Relaxed structures: CaSc on amorphous Al2O3

The learned potential PET-MAD made the oxide and the electrode by melting and quenching. DFT then relaxed the atoms toward forces of 0.1 eV/Å.

A periodic stack of oxide and electrode (Al58Ca18O87Sc17), relaxed in r2SCAN:
180
Lattice="10.5 0 0 0 10.5 0 0 0 26.804" pbc="T T T"
Al 3.5 8.936 0.004
O 9.145 2.22 0.149
Al 2.742 5.929 0.178
Al 5.056 1.046 0.455
O 3.619 2.09 0.496
Al 1.862 2.617 0.504
O 6.655 6.506 0.527
O 1.119 6.419 0.631
O 9.365 5.439 0.712
Al 8.679 9.96 0.66
O 9.111 8.143 0.802
O 1.305 0.939 1.304
O 0.457 3.507 1.297
Al 5.394 5.498 1.333
Al 7.63 7.574 1.54
O 2.976 8.858 1.608
O 3.776 6.024 1.696
O 7.193 9.251 1.767
Al 9.553 2.24 1.942
Al 0.306 5.214 1.868
O 9.369 0.42 2.007
O 5.808 1.121 2.071
O 8.079 3.128 2.531
O 6.07 4.687 2.709
Al 0.522 0.372 2.9
O 7.516 6.701 3.043
Al 6.502 10.214 3.014
O 1.505 5.695 3.139
Al 2.266 8.996 3.136
Al 6.575 2.368 3.178
Al 7.95 4.85 3.186
O 0.447 9.02 3.249
O 9.681 5.176 3.347
Al 3.141 6.221 3.322
O 0.07 1.999 3.542
O 2.214 0.144 3.805
O 7.274 0.934 4.068
O 2.966 7.76 4.205
O 6.038 9.036 4.299
O 5.36 2.933 4.352
Al 5.615 4.768 4.518
O 3.822 5.081 4.465
Al 0.381 5.639 4.532
Al 7.013 7.503 4.542
O 7.412 4.424 4.841
Al 10.014 8.596 4.756
Al 0.244 2.523 5.223
O 8.544 7.783 5.259
O 1.022 4.195 5.372
O 0.566 7.212 5.37
O 9.727 10.217 5.374
Al 2.53 0.358 5.518
Al 8.262 0.672 5.521
O 5.942 6.42 5.471
O 4.339 0.615 5.704
Al 2.759 4.604 5.839
Al 4.973 2.297 5.931
O 9.054 2.279 5.871
Al 2.301 7.713 5.922
Al 5.474 9.734 5.898
O 1.431 1.589 6.172
Al 7.892 3.604 6.369
O 2.038 9.392 6.402
O 3.596 3.236 6.515
O 7.035 10.331 6.553
O 2.659 6.157 6.688
O 4.544 8.49 6.732
O 6.419 2.702 6.842
Al 5.546 7.077 7.133
O 8.754 4.679 7.384
Ca 8.909 6.882 7.515
Ca 0.187 10.481 7.543
O 6.885 7.893 7.969
Sc 2.411 2.528 8.11
O 4.966 5.867 8.225
Al 7.587 9.673 8.271
Ca 3.341 9.449 8.688
Sc 3 5.798 8.787
Ca 5.805 2.027 8.984
Ca 9.618 3.948 9.322
Al 5.592 5.099 9.815
Sc 6.577 8.038 10.233
Sc 9.679 8.869 10.474
Sc 1.042 1.276 10.649
Sc 8.014 0.597 10.927
Sc 3.341 3.654 11.093
Sc 6.89 3.589 11.754
Sc 8.446 6.238 11.826
Ca 1.862 7.125 11.842
Ca 4.309 0.085 12.111
Sc 5.132 6.119 12.442
Sc 10.111 3.736 12.89
Sc 7.406 8.745 13.281
Ca 0.052 0.216 13.577
Ca 6.81 1.71 14.471
Ca 3.051 3.31 14.609
Ca 10.348 7.307 14.983
Ca 7.334 5.423 15.077
Ca 4.103 8.268 15.341
Sc 8.52 10.138 16.457
Ca 10.052 2.93 16.598
Sc 1.374 10.255 16.766
O 7.234 5.798 17.426
Sc 1.587 5.934 17.519
Ca 5.201 4.722 17.706
Ca 5.259 0.891 17.816
Al 9.005 5.494 17.903
Sc 6.94 7.749 17.912
Sc 9.99 8.321 18.423
O 3.231 5.715 18.608
O 9.109 3.863 18.843
Ca 2.932 8.198 19.281
Ca 8.96 1.607 19.551
O 6.967 7.608 19.942
O 6.127 1.604 19.957
O 5 4.152 19.963
Al 3.719 5.277 20.21
Al 0.564 6.616 20.215
O 9.658 7.72 20.301
Al 6.761 10.454 20.331
Al 9.034 4.405 20.597
O 4.231 6.869 20.91
Al 5.423 2.832 20.993
Al 8.265 6.84 21.015
Al 5.659 7.825 21.049
O 0.162 5.04 21.103
O 1.791 7.454 21.172
O 5.355 9.557 21.337
O 7.96 0.431 21.542
O 8.983 2.893 21.52
O 2.8 4.881 21.629
O 4.237 1.787 21.875
O 6.524 6.955 22.307
Al 1.248 4.609 22.397
Al 2.894 6.684 22.353
Al 4.479 0.075 22.481
O 5.957 3.598 22.597
Al 8.506 1.659 22.659
O 8.931 7.157 22.709
Al 5.945 5.349 22.998
Al 2.989 2.14 23.116
O 1.443 2.959 23.062
O 2.801 0.335 23.192
O 1.348 6.099 23.386
O 3.294 8.22 23.434
O 4.34 5.921 23.522
Al 10.445 7.17 23.599
O 9.889 1.075 23.727
O 0.45 8.938 23.697
Al 7.538 7.517 23.822
O 5.532 0.411 23.862
Al 5.752 2.235 24.011
Al 2.118 9.414 23.966
O 7.536 2.076 24.129
O 7.988 9.26 24.227
Al 0.348 2.448 24.407
O 4.037 2.826 24.362
O 6.992 5.812 24.378
Al 9.603 9.914 24.401
Al 4.4 7.339 24.526
O 5.922 8.153 24.71
O 10.196 3.919 24.946
O 9.647 7.047 25.13
Al 6.386 9.844 25.111
O 1.348 1.797 25.71
O 2.224 9.634 25.75
Al 7.625 2.077 25.973
O 5.765 2.174 26.01
Al 6.777 5.309 25.992
Al 4.149 3.33 26.084
O 3.575 7.259 26.093
O 10.004 10.08 26.134
O 7.682 3.901 26.172
O 7.436 0.257 26.336
Al 1.064 0.238 26.523
Al 9.428 3.953 26.48
O 5.153 4.744 26.53
O 4.912 9.958 26.483
O 2.613 4.214 26.558
Al 10.048 6.929 26.757

A periodic stack of oxide and electrode (Al58Ca18O87Sc17), relaxed in r2SCAN:
180
Lattice="10.5 0 0 0 10.5 0 0 0 26.3247" pbc="T T T"
O 9.716 0.935 0.004
O 6.954 2.472 0.293
O 2.221 1.866 0.458
O 6.797 7.565 0.525
O 2.038 9.919 0.613
Al 7.992 1.125 0.715
Al 2.013 8.009 0.86
Al 0.091 9.979 0.921
O 4.924 3.613 0.982
Al 6.732 4.2 1.048
O 0.062 3.249 1.113
Al 1.168 4.766 1.151
O 3.894 8.147 1.155
O 1.936 6.443 1.719
O 0.344 8.381 1.698
Al 2.222 0.867 1.886
O 10.197 5.39 2.12
O 6.258 5.643 2.158
O 8.37 0.72 2.319
O 2.401 4.204 2.315
Al 7.021 7.217 2.316
O 0.585 0.55 2.378
Al 3.893 3.358 2.39
Al 9.49 3.787 2.368
O 7.753 3.85 2.453
Al 10.346 7.04 2.732
O 3.496 1.634 2.926
Al 4.213 8.19 2.874
O 5.965 8.43 3.107
O 8.593 7.261 3.207
Al 9.688 0.987 3.417
Al 2.304 5.696 3.425
Al 6.504 4.595 3.71
O 3.487 9.574 3.735
O 9.748 2.792 3.811
O 4.758 4.029 3.803
O 3.772 6.739 3.836
O 0.96 6.768 4.121
Al 4.091 0.842 4.435
O 5.865 0.434 4.672
O 6.565 6.163 4.718
Al 6.197 9.205 4.728
O 2.166 4.442 4.806
O 9.687 10.488 4.771
O 7.164 3.332 4.888
Al 8.286 6.92 5.026
Al 8.912 3.589 5.205
Al 4.921 6.583 5.272
O 8.986 5.317 5.394
Al 3.77 3.907 5.464
O 7.629 8.631 5.468
Al 3.209 9.095 5.482
Al 6.392 1.929 5.614
O 4.868 8.352 5.643
O 4.608 2.297 5.676
O 3.154 0.312 5.889
Al 0.869 7.022 5.879
Al 9.175 9.437 5.995
O 9.749 7.71 6.063
Al 1.141 3.971 6.253
O 4.331 5.347 6.321
O 2.086 8.18 6.393
O 10.074 3.025 6.452
O 2.61 3.194 6.909
O 0.969 5.596 6.945
O 7.443 1.749 6.976
Al 3.424 1.56 7.264
O 9.366 10.405 7.44
Al 9.19 1.762 7.644
Ca 9.353 5.804 7.936
Ca 3.264 5.282 8.373
Ca 2.264 9.072 8.653
Ca 6.348 1.696 8.994
Sc 9.432 10.015 9.427
Ca 6.038 8.315 9.754
Ca 1.533 2.12 9.965
Ca 8.969 3.222 10.842
Sc 0.788 6.238 10.879
Sc 8.793 7.457 11.42
Sc 0.736 9.478 11.636
Ca 5.559 4.809 11.864
Ca 4.309 0.729 11.987
Sc 3.303 7.617 12.024
Sc 8.027 0.059 12.135
Sc 2.152 4.702 12.984
Sc 9.274 5.017 13.611
Ca 6.559 7.904 13.772
Ca 0.56 1.715 13.881
Sc 0.594 7.477 13.944
Sc 6.879 2.409 14.041
Sc 3.853 3.295 15.124
Sc 3.539 6.46 15.143
Ca 4.171 10.159 15.379
Sc 6.53 5.103 15.479
Ca 8.582 10.174 15.708
Sc 1.05 4.923 15.964
Sc 8.954 3.349 16.299
Sc 9.04 6.636 16.351
Ca 1.452 8.435 17.458
Ca 1.299 1.85 17.811
Ca 5.998 2.669 17.895
Ca 6.101 7.923 18.05
Al 3.829 10.289 18.607
Ca 3.437 5.489 18.739
Sc 9.16 4.956 18.932
O 7.95 8.799 19.007
O 2.07 10.128 19.093
O 7.403 0.998 19.263
O 10.002 0.865 19.503
O 4.525 1.341 19.453
Al 8.784 2.284 19.546
O 4.981 3.957 19.66
Al 8.601 10.206 19.746
Al 8.988 7.58 19.802
O 2.05 2.492 19.866
O 5.115 9.527 19.925
O 5.148 6.712 19.999
Al 0.808 10.404 20.242
Al 5.956 0.605 20.254
Al 3.78 2.737 20.267
O 10.252 4.486 20.533
O 10.155 9.021 20.498
O 7.667 4.958 20.637
Al 5.937 5.175 20.559
Al 1.27 3.729 20.854
O 2.69 4.787 20.86
Al 4.656 8.135 20.927
O 8.864 2.51 21.43
O 6.334 1.714 21.535
O 8.172 10.274 21.482
O 8.363 7.559 21.601
Al 8.908 4.327 21.829
O 1.228 0.191 21.951
O 3.216 8.522 21.982
O 3.967 2.787 22.063
Al 9.312 8.988 22.209
Al 3.614 4.527 22.325
O 5.276 5.168 22.278
Al 7.956 1.312 22.43
O 5.621 8.299 22.383
O 1.101 3.025 22.516
Al 1.819 9.227 22.812
Al 7.18 7.78 22.903
Al 5.324 1.965 22.968
Al 0.567 1.442 23.091
O 10.056 5.102 23.135
O 0.308 8.383 23.158
O 4.819 0.3 23.261
O 7.777 4.175 23.326
Al 4.33 9.142 23.407
O 9.473 0.735 23.471
O 2.539 5.149 23.554
Al 6.215 4.852 23.781
O 8.247 8.918 23.765
O 6.9 1.354 23.904
Al 0.95 4.247 23.875
O 6.84 6.543 24.109
O 5.256 3.398 24.334
O 2.753 9.62 24.25
O 1.393 1.346 24.625
Al 8.989 4.642 24.579
Al 5.956 0.098 24.836
O 10.168 3.321 24.848
Al 0.077 7.714 24.823
O 5.275 8.921 24.947
Al 8.901 10.238 24.888
Al 2.749 5.904 25.155
O 9.399 6.454 25.249
Al 2.733 0.505 25.493
O 4.395 6.273 25.46
O 1.701 7.35 25.498
O 4.562 0.988 25.733
O 1.618 4.683 25.75
Al 7.706 6.661 25.652
O 10.069 9.145 25.695
Al 5.298 2.574 25.925
O 7.554 4.904 25.928
O 7.41 10.38 25.916
Al 0.509 2.245 26.039
Al 5.066 7.701 26.187

A periodic stack of oxide and electrode (Al58Ca18O87Sc17), relaxed in r2SCAN:
180
Lattice="10.5 0 0 0 10.5 0 0 0 26.3718" pbc="T T T"
O 8.616 8.284 0.05
O 0.829 0.541 0.217
O 5.969 7.388 0.398
O 8.468 1.754 0.478
O 6.278 10.472 0.475
Al 6.662 5.823 0.633
Al 6.945 8.791 0.672
Al 9.655 7.034 0.791
Al 10.079 1.389 1.117
Al 2.359 1.129 1.194
Al 3.606 5.764 1.154
O 5.201 4.89 1.25
Al 2.143 8.484 1.359
O 8.21 6.213 1.597
O 0.684 7.433 1.737
Al 7.44 0.8 1.796
O 3.507 2.384 1.845
Al 5.157 3.144 1.982
O 2.356 4.89 2.111
O 3.377 7.348 2.141
O 2.514 10.055 2.151
O 0.967 1.899 2.33
O 7.406 9.386 2.317
O 9.178 0.767 2.543
O 6.524 2.132 2.706
Al 1.223 6.035 2.868
Al 2.659 3.264 3.203
O 10.192 5.353 3.248
Al 8.436 5.542 3.178
O 4.387 3.851 3.602
Al 10.448 1.118 3.678
O 8.299 3.897 3.792
Al 3.543 7.388 3.946
Al 7.664 8.704 3.892
Al 2.486 10.355 3.907
O 8.067 6.96 4.224
O 2.915 1.506 4.331
O 1.901 6.811 4.343
O 0.765 10.179 4.396
Al 7.042 2.717 4.513
O 1.535 3.99 4.46
Al 10.062 4.038 4.52
O 3.427 9.034 4.649
O 10.222 2.297 4.895
O 4.735 6.455 4.948
O 6.268 9.031 4.934
O 8.587 9.771 4.967
Al 4.829 4.577 5.138
O 5.698 1.344 5.211
O 6.356 3.974 5.596
Al 7.023 0.171 5.744
Al 4.053 1.653 5.692
O 8.008 1.74 5.741
Al 10.17 9.502 5.707
O 9.59 5.065 5.946
Al 8.694 6.581 5.921
Al 5.84 7.624 5.88
Al 1.255 6.917 6.033
O 10.123 7.713 5.969
O 3.716 3.455 6.215
Al 1.951 3.875 6.175
Al 3.429 9.128 6.475
Al 9.735 1.908 6.643
O 3.54 0.349 6.848
O 7.184 6.935 6.772
O 1.695 5.466 6.916
O 1.99 8.274 6.889
O 10.227 0.174 7.004
O 0.989 2.762 7.119
O 4.848 8.336 7.165
O 6.853 0.023 7.487
Ca 6.95 2.791 7.619
Ca 10.318 4.515 8.241
Ca 1.622 0.889 8.333
Sc 5.243 10.163 8.602
Sc 6.143 7.05 8.711
Ca 3.873 4.182 8.874
Ca 8.588 10.179 8.96
Ca 1.788 7.616 9.153
Al 8.873 7.121 10.244
Sc 9.04 2.588 10.885
Sc 6.813 4.997 10.907
Sc 5.651 1.696 11.215
Sc 6.386 8.396 11.337
Sc 3.453 9.758 11.402
Sc 3.871 6.286 11.451
Ca 2.175 2.657 11.569
Sc 0.437 5.659 11.626
Sc 0.276 9.586 11.694
Sc 7.853 0.317 12.875
Ca 8.872 7.507 13.513
Sc 2.131 7.788 13.638
Sc 10.425 1.605 13.719
Ca 8.245 3.979 13.95
Sc 5.091 9.801 13.998
Sc 2.372 0.442 14.237
Ca 4.601 2.877 14.333
Ca 5.297 6.409 14.312
Sc 1.441 4.599 14.437
Ca 10.435 9.375 16.087
Ca 7.595 1.285 16.279
Sc 6.986 8.55 16.289
Ca 9.638 5.923 16.884
Ca 2.828 6.735 17.125
Ca 0.52 2.25 17.344
Ca 3.889 10.265 17.395
Ca 6.079 4.801 17.645
O 9.036 1.195 18.194
Al 8.454 9.897 18.687
O 2.587 8.655 18.78
O 6.626 2.991 19.028
O 10.283 9.22 18.989
O 9.724 6.19 19.161
Al 8.077 2.05 19.389
O 3.438 6.101 19.392
Al 1.424 9.894 19.425
O 1.251 2.466 19.51
O 6.928 5.777 19.527
O 4.656 0.937 19.558
O 5.326 8.521 19.743
Al 3.647 7.794 19.828
Al 2.781 1.607 19.897
O 3.677 3.323 19.908
Al 8.52 5.11 19.897
O 7.414 0.458 19.977
Al 5.268 2.567 20.006
Al 9.807 7.777 19.957
O 9.108 3.39 20.086
Al 6.679 7.398 20.146
O 8.138 8.354 20.084
Al 5.804 10.228 20.256
Al 2.965 4.842 20.532
Al 0.29 3.168 20.716
O 1.178 4.733 21.071
O 1.158 9.859 21.239
O 0.29 7.431 21.474
O 3.211 7.8 21.536
O 8.748 5.598 21.619
O 2.995 1.307 21.739
O 5.537 2.529 21.757
O 6.178 7.093 21.878
Al 0.027 5.779 22.018
O 5.367 10.181 21.958
O 3.977 5.171 22.055
O 0.307 2.261 22.222
Al 1.621 8.382 22.331
Al 4.454 6.877 22.441
Al 1.505 0.658 22.467
Al 4.577 1.234 22.659
Al 7.397 6.065 22.748
Al 5.04 3.902 22.821
O 6.39 4.807 23.341
Al 5.667 9.368 23.547
O 2.105 9.668 23.512
O 0.049 4.955 23.582
O 1.85 6.968 23.75
O 4.058 2.75 23.76
Al 0.231 2.999 23.896
O 4.517 7.928 23.906
O 8.472 6.65 24.043
O 7.218 9.069 24.123
O 5.076 0.402 24.235
O 1.322 1.391 24.202
O 10.197 9.258 24.425
Al 8.712 8.416 24.612
O 9.127 3.261 24.707
Al 2.732 2.378 24.838
Al 9.09 5.136 24.874
Al 1.375 5.573 24.914
Al 3.027 7.714 24.887
O 1.65 3.764 24.951
Al 1.12 10.063 25.031
Al 5.204 1.025 25.878
Al 7.68 2.984 25.853
O 10.352 5.923 25.935
O 2.893 6.191 25.927
O 3.382 1.241 26.044
O 7.632 4.768 25.951
O 2.258 8.854 26.011
O 5.978 2.558 26.282

A periodic stack of oxide and electrode (Al58Ca18O87Sc17), relaxed in r2SCAN:
180
Lattice="10.5 0 0 0 10.5 0 0 0 26.846" pbc="T T T"
O 7.842 2.888 0.143
Al 2.147 3.886 0.053
O 8.275 0.257 0.43
Al 4.901 4.823 0.561
Al 7.665 6.74 0.574
O 3.169 5.088 0.825
O 5.937 6.196 0.846
O 4.621 0.571 0.941
O 3.844 8.316 1.04
Al 2.181 7.425 1.127
O 5.235 3.141 1.239
O 0.668 6.253 1.239
Al 3.005 10.007 1.29
Al 0.736 1.875 1.531
O 6.975 8.375 1.508
O 1.325 3.516 1.584
Al 6.939 3.005 1.738
Al 5.327 7.757 1.93
O 1.587 8.973 1.956
O 2.219 1.021 2.055
O 8.543 6.611 2.146
Al 8.566 0.51 2.172
O 7.003 1.33 2.456
Al 2.147 4.939 2.475
O 9.356 9.491 2.514
Al 5.398 0.579 2.551
O 9.883 1.631 2.608
Al 10.13 6.114 2.693
O 7.178 4.298 2.796
O 2.701 6.632 2.764
Al 8.194 8.229 2.785
O 5.227 9.387 3.053
Al 2.852 2.127 3.313
O 3.285 3.857 3.382
Al 0.502 8.98 3.372
O 5.299 6.703 3.51
O 0.659 5.022 3.635
O 4.412 1.444 3.77
O 10.039 7.495 3.874
Al 6.633 5.396 4.018
Al 3.479 7.074 4.317
Al 10.326 1.34 4.367
O 1.455 2.081 4.379
O 7.517 8.42 4.436
O 0.314 10.146 4.64
Al 5.846 9.029 4.688
O 8.629 0.854 4.833
O 1.977 8.225 4.808
Al 3.971 4.218 5.008
O 7.95 5.89 5.068
O 5.686 4.433 5.21
Al 1.144 5.044 5.332
O 2.922 5.613 5.294
Al 8.781 7.357 5.265
O 6.001 0.114 5.423
O 4.397 8.288 5.448
Al 4.635 1.331 5.61
O 3.505 2.835 5.965
Al 2.977 9.224 6.027
O 3.124 0.448 6.076
Al 7.367 1.224 6.145
Al 9.533 10.294 6.1
Al 1.86 2.02 6.194
Al 0.822 7.892 6.227
O 0.387 6.236 6.338
O 9.646 8.509 6.324
O 0.115 1.308 6.422
O 0.891 3.663 6.408
O 8.198 2.92 6.508
O 5.843 2.136 6.72
Al 6.62 3.871 6.761
O 8.239 0.16 7.276
Al 9.847 2.741 7.317
O 1.925 8.678 7.322
Ca 0.92 5.122 8.34
Ca 4.336 2.566 8.709
Ca 5.184 6.273 9.261
Ca 8.197 10.414 9.467
Ca 1.812 8.889 9.56
Ca 8.084 3.975 9.661
Sc 0.713 2.328 10.41
Sc 9.571 7.217 11.266
Sc 2.005 5.431 11.431
Sc 3.259 0.302 11.871
Sc 6.942 5.951 12.295
Sc 10.325 0.07 12.547
Sc 7.89 1.974 12.487
Ca 4.613 3.572 12.541
Sc 4.115 7.633 12.495
Sc 9.811 4.279 12.65
Sc 7.401 9.022 12.684
Sc 1.378 8.1 13.247
Sc 1.683 2.368 13.532
Sc 9.153 6.737 14.264
Sc 1.796 5.361 14.429
Sc 2.917 10.24 14.815
Sc 7.345 4.288 14.86
Sc 9.514 2.339 15.141
Ca 6.296 0.812 15.295
Ca 5.608 7.389 15.446
Ca 9.679 9.43 15.943
Ca 3.985 3.656 16.545
Ca 2.181 7.596 16.895
Ca 10.095 5.069 17.346
Ca 1.194 1.344 17.795
Ca 7.336 3.134 18.317
Ca 4.41 10.252 18.299
Ca 7.39 6.905 18.652
Al 0.03 7.93 19.092
O 8.541 4.998 19.168
Ca 8.286 10.258 19.516
O 2.85 0.64 19.73
O 0.081 0.685 19.96
O 9.004 8.161 20.047
O 1.442 8.418 20.267
Al 1.492 10.193 20.349
O 8.098 1.955 20.357
Al 3.988 1.908 20.482
O 10.426 3.547 20.721
O 6.53 7.453 20.689
Al 9.166 4.897 20.771
Al 9.785 1.919 20.884
O 5.43 3.176 20.853
O 2.921 3.346 21.143
O 1.029 5.949 21.18
O 3.661 5.974 21.221
Al 1.429 4.234 21.393
Al 2.304 7.254 21.403
Al 7.003 2.754 21.488
Al 5.093 7.034 21.573
Al 7.999 8 21.611
O 3.88 8.391 21.648
Al 4.391 4.369 21.733
O 7.948 4.165 21.884
O 9.068 6.301 22
O 7.992 9.73 21.974
O 1.778 10.375 22.112
O 4.258 0.941 22.218
O 5.708 5.54 22.462
Al 3.473 9.877 22.496
O 9.72 1.241 22.564
O 6.798 1.735 22.94
Al 7.52 5.618 22.927
Al 0.261 6.23 22.965
Al 8.117 0.512 23.117
O 0.807 4.428 23.062
O 1.581 7.509 23.11
Al 0.69 0.563 23.294
O 7.22 7.427 23.258
O 4.559 3.571 23.379
Al 5.07 1.882 23.486
O 3.427 9.31 24.174
O 1.304 1.928 24.257
Al 5.335 4.874 24.411
Al 0.461 3.486 24.466
O 7.182 4.77 24.499
O 10.07 6.356 24.538
Al 1.81 8.454 24.655
O 0.825 9.986 24.671
Al 6.399 7.644 24.816
O 8.296 0.308 24.871
O 5.095 6.531 24.911
O 9.346 2.997 25.007
O 4.83 1.232 25.125
O 5.918 9.305 25.438
Al 4.323 10.04 25.541
Al 1.593 0.929 25.751
Al 8.266 4.191 25.774
O 0.998 4.519 25.807
O 4.898 3.944 25.875
O 7.801 7.854 25.982
Al 8.912 1.556 26.136
O 1.583 7.465 26.146
Al 7.58 9.626 26.117
Al 0.16 6.144 26.173
O 2.719 10.204 26.388
O 2.746 2.321 26.451
Al 4.538 2.21 26.648
O 8.874 5.533 26.709
O 0.173 1.39 26.774

A periodic stack of oxide and electrode (Al58Ca18O87Sc17), relaxed in r2SCAN:
180
Lattice="10.5 0 0 0 10.5 0 0 0 25.5709" pbc="T T T"
O 10.095 10.077 0.001
O 7.606 8.364 0.093
Al 10.005 3.29 0.344
O 1.984 5.84 0.516
O 7.084 5.638 0.636
Al 0.325 6.276 0.656
O 9.171 1.858 1.145
O 1.285 3.13 1.109
O 4.467 1.544 1.227
O 4.142 4.476 1.261
O 9.938 4.855 1.343
Al 7.382 1.695 1.429
O 6.581 3.298 1.437
O 2.907 9.559 1.431
O 6.664 0.071 1.51
Al 10.027 0.345 1.6
Al 7.271 8.892 1.781
Al 4.91 10.288 1.836
O 0.356 7.692 1.852
Al 2.818 5.402 1.989
Al 4.943 3.095 2.071
O 5.514 8.533 2.091
O 0.998 0.9 2.332
Al 7.137 5.774 2.393
Al 1.968 8.294 2.367
O 7.933 7.36 2.577
O 8.888 9.7 2.571
O 3.142 7.032 2.7
Al 1.419 2.754 2.849
Al 2.501 0.284 3.149
Al 9.669 4.547 3.074
Al 9.551 7.726 3.142
O 7.596 1.724 3.3
O 7.951 4.5 3.318
Al 4.745 7.525 3.316
O 2.196 4.508 3.416
O 5.679 6.017 3.359
O 4.27 0.023 3.461
O 10.412 3.107 3.75
O 5.366 3.324 3.785
O 10.055 6.06 3.77
O 1.642 9.32 3.813
O 2.512 1.895 3.929
Al 8.114 0.2 4.035
Al 7.255 3.188 4.369
Al 5.24 4.851 4.684
O 9.745 0.362 4.778
O 9.789 8.171 4.863
O 4.584 8.35 4.867
O 6.809 10.022 4.931
Al 4.981 10.123 5.141
Al 10.019 2.068 5.2
Al 2.408 5.01 5.227
Al 0.403 9.517 5.152
O 3.966 5.893 5.292
Al 10.052 6.472 5.482
O 8.43 2.622 5.624
Al 2.618 2.017 5.698
O 6.56 4.402 5.73
O 3.743 0.704 6.011
O 1.123 5.909 6.048
O 3.023 3.644 6.149
O 0.908 1.951 6.244
Al 4.563 7.326 6.314
O 8.894 5.822 6.569
O 0.972 9.35 6.734
O 6.226 7.034 6.903
Al 7.207 5.501 7.164
Ca 7.215 9.177 7.258
Ca 7.082 2.434 7.48
Al 4.535 0.298 7.741
O 3.692 7.114 7.806
Ca 1.547 7.574 7.899
Ca 10.168 4.428 7.959
Ca 0.749 0.534 8.133
Ca 3.663 3.653 8.479
Sc 5.33 6.848 8.992
Sc 6.54 4.4 10.2
Sc 5.519 1.213 10.318
Ca 3.433 9.175 10.434
Ca 8.866 6.519 10.72
Ca 8.99 2.022 10.889
Ca 2.01 5.686 11.229
Sc 2.045 1.65 11.253
Sc 0.147 9.455 11.435
Sc 6.841 9.085 11.608
Sc 4.344 3.342 12.223
Sc 5.273 6.461 12.489
Sc 4.279 0.134 13.061
Sc 6.906 4.033 13.559
Sc 7.304 0.851 13.713
Ca 0.188 3.984 13.886
Sc 2.56 7.997 13.873
Ca 8.99 7.747 14.215
Ca 0.998 0.468 14.522
Sc 5.644 8.828 14.72
Sc 3.447 4.966 14.833
Sc 4.706 2.06 15.304
Ca 6.34 5.894 16.608
Ca 8.683 2.659 16.793
Ca 0.95 6.513 16.942
Sc 3.395 9.69 16.884
Sc 1.911 2.599 17.165
Al 3.501 4.894 17.615
Ca 10.175 9.921 17.965
Ca 5.417 2.931 18.365
O 5.063 5.208 18.482
O 8.716 1.358 18.688
O 3.188 3.395 18.741
Al 8.421 5.138 18.739
O 3.704 8.933 18.922
O 0.67 2.653 19.071
O 7.214 6.498 19.06
O 1.294 7.261 19.136
O 9.278 8.287 19.241
O 6.728 9.719 19.223
Al 7.573 8.158 19.645
Al 7.385 0.794 19.708
O 0.54 0.202 19.948
Al 5.503 6.14 19.881
Al 2.758 7.749 19.911
Al 5.094 9.414 19.891
Al 9.936 1.599 20.035
Al 2.111 2.931 20.009
O 9.737 5.527 19.997
O 5.939 1.714 20.145
Al 10.347 7.212 20.099
O 5.692 7.838 20.449
O 3.657 6.303 20.544
O 2.828 1.567 20.935
O 8.536 0.479 21.008
Al 1.812 0.088 21.092
O 1.773 4.291 21.149
Al 10.486 4.441 21.173
O 2.197 8.821 21.262
Al 4.62 1.69 21.37
O 9.968 2.776 21.418
O 7.884 8.21 21.443
O 4.666 10.278 21.377
O 6.166 5.628 21.534
O 4.503 3.603 21.646
Al 3.313 4.988 21.693
O 0.14 7.234 21.922
Al 6.488 7.311 22.123
Al 8.42 9.735 22.212
Al 6.053 4.109 22.441
O 7.424 3.022 22.578
O 9.729 4.885 22.722
Al 1.039 8.648 22.69
O 0.993 10.482 22.697
O 5.254 1.479 23.08
Al 9.216 3.133 23.127
O 5.155 8.149 23.06
Al 5.223 9.987 23.063
Al 9.383 6.555 23.159
O 6.993 10.173 23.17
O 9.588 8.959 23.313
O 3.38 5.635 23.36
Al 7.205 1.446 23.459
O 7.562 6.74 23.536
O 9.016 1.288 23.563
Al 3.795 7.307 23.868
Al 0.145 0.752 24.108
O 2.362 8.425 24.079
O 5.767 4.383 24.209
O 0.396 2.687 24.354
O 3.567 3.038 24.706
O 4.401 10.319 24.708
O 8.66 3.748 24.836
O 9.98 6.984 24.849
Al 4.812 1.656 24.904
Al 4.148 4.843 24.939
O 1.828 0.766 25.005
Al 9.237 8.642 25.003
O 6.645 1.888 25.111
Al 6.634 6.919 25.08
Al 1.982 2.504 25.193
O 4.823 6.666 25.17
Al 2.761 9.815 25.207
Al 7.026 3.967 25.408
